Relaxed structures: Fm-3m Ag(100) on R-3m AgInO2(01-12)

5 cells of Ag(100) on 2 of AgInO2(01-12), with [031] along [2-1-10]; the film is strained by +2.0% and +1.5% in the plane and −2.4% along its normal. The learned potential PET-MAD placed the film on the substrate, for up to three pairs of terminations. DFT then relaxed up to 6 Å on each side of the interface, with the rest of the substrate held and the rest of the film rigid, and the same atoms of each slab alone.

The interface (Ag48In18O36), relaxed in r2SCAN+rVV10:
102
Lattice="6.5509 0 0 0 6.5816 0 0 0 48" pbc="T T F"
O 3.275 2.051 6.62
O 6.55 2.051 6.62
Ag 0.001 0.081 7.312
Ag 3.276 0.081 7.312
In 1.637 3.17 7.259
In 4.913 3.17 7.259
O 0 4.594 7.722
O 3.275 4.594 7.722
O 1.638 2.88 9.391
O 4.913 2.88 9.391
In 0 4.196 9.893
In 3.276 4.196 9.893
Ag 1.64 0.893 9.978
Ag 4.916 0.893 9.978
O 1.638 5.473 10.509
O 4.913 5.473 10.509
O 0 3.678 12.022
O 3.276 3.678 12.022
Ag 0 1.691 12.618
Ag 3.276 1.691 12.618
In 1.638 4.982 12.618
In 4.913 4.982 12.618
O 0 6.286 13.214
O 3.276 6.286 13.214
O 1.638 4.493 14.739
O 4.913 4.493 14.739
Ag 1.638 2.506 15.335
Ag 4.913 2.506 15.335
In 0 5.797 15.335
In 3.276 5.797 15.335
O 1.638 0.519 15.931
O 4.913 0.519 15.931
O 0 5.309 17.456
O 3.276 5.309 17.456
In 1.638 0.031 18.052
In 4.913 0.031 18.052
Ag 0 3.321 18.052
Ag 3.276 3.321 18.052
O 0 1.334 18.648
O 3.276 1.334 18.648
O 1.638 6.123 20.173
O 4.913 6.123 20.173
In 0 0.846 20.769
In 3.276 0.846 20.769
Ag 1.638 4.136 20.769
Ag 4.913 4.136 20.769
O 1.638 2.15 21.365
O 4.913 2.15 21.365
O 0 0.357 22.89
O 3.276 0.357 22.89
In 1.638 1.661 23.486
In 4.913 1.661 23.486
Ag 0 4.952 23.486
Ag 3.276 4.952 23.486
O 0 2.964 24.082
O 3.276 2.964 24.082
O 1.635 1.165 25.606
O 4.917 1.174 25.603
In 0.003 2.476 26.194
In 3.275 2.469 26.191
Ag 1.64 5.756 26.206
Ag 4.915 5.765 26.181
O 1.644 3.764 26.8
O 4.91 3.778 26.775
O 3.295 1.975 28.317
O 6.535 1.989 28.331
In 1.644 3.275 28.919
In 4.911 3.331 28.882
Ag 3.327 6.531 28.874
Ag 0.026 6.573 28.921
O 0.018 4.559 29.4
O 3.258 4.528 29.539
Ag 4.94 0.34 31.399
Ag 1 1.594 31.411
Ag 3.592 2.86 31.528
Ag 2.304 5.614 31.472
Ag 6.211 4.208 31.618
Ag 2.951 0.929 33.448
Ag 0.341 6.229 33.441
Ag 5.578 2.238 33.46
Ag 1.66 3.579 33.463
Ag 4.257 4.923 33.456
Ag 4.929 0.293 35.447
Ag 0.996 1.607 35.447
Ag 3.613 2.917 35.436
Ag 6.231 4.236 35.434
Ag 2.302 5.554 35.446
Ag 2.96 0.947 37.423
Ag 5.58 2.263 37.423
Ag 1.65 3.579 37.423
Ag 4.27 4.896 37.423
Ag 0.339 6.212 37.423
Ag 4.921 0.287 39.426
Ag 0.991 1.603 39.426
Ag 3.611 2.92 39.426
Ag 6.231 4.236 39.426
Ag 2.301 5.552 39.426
Ag 2.954 0.946 41.38
Ag 5.575 2.263 41.38
Ag 1.644 3.579 41.38
Ag 4.264 4.896 41.38
Ag 0.334 6.212 41.38

The strained slab of Fm-3m Ag(100) alone (Ag30), relaxed in r2SCAN+rVV10:
30
Lattice="6.5509 0 0 0 6.5816 0 0 0 23.04" pbc="T T F"
Ag 4.928 0.289 6.567
Ag 0.997 1.606 6.567
Ag 3.617 2.922 6.567
Ag 6.238 4.239 6.567
Ag 2.307 5.555 6.567
Ag 2.964 0.947 8.521
Ag 5.584 2.263 8.521
Ag 1.654 3.579 8.521
Ag 4.274 4.896 8.521
Ag 0.344 6.212 8.521
Ag 4.931 0.288 10.524
Ag 1 1.604 10.524
Ag 3.621 2.92 10.524
Ag 6.241 4.237 10.524
Ag 2.311 5.553 10.524
Ag 2.967 0.946 12.516
Ag 5.588 2.263 12.516
Ag 1.657 3.579 12.516
Ag 4.278 4.895 12.516
Ag 0.347 6.212 12.516
Ag 4.929 0.287 14.519
Ag 0.998 1.603 14.519
Ag 3.619 2.919 14.519
Ag 6.239 4.236 14.519
Ag 2.309 5.552 14.519
Ag 2.962 0.946 16.473
Ag 5.582 2.263 16.473
Ag 1.652 3.579 16.473
Ag 4.272 4.895 16.473
Ag 0.342 6.212 16.473
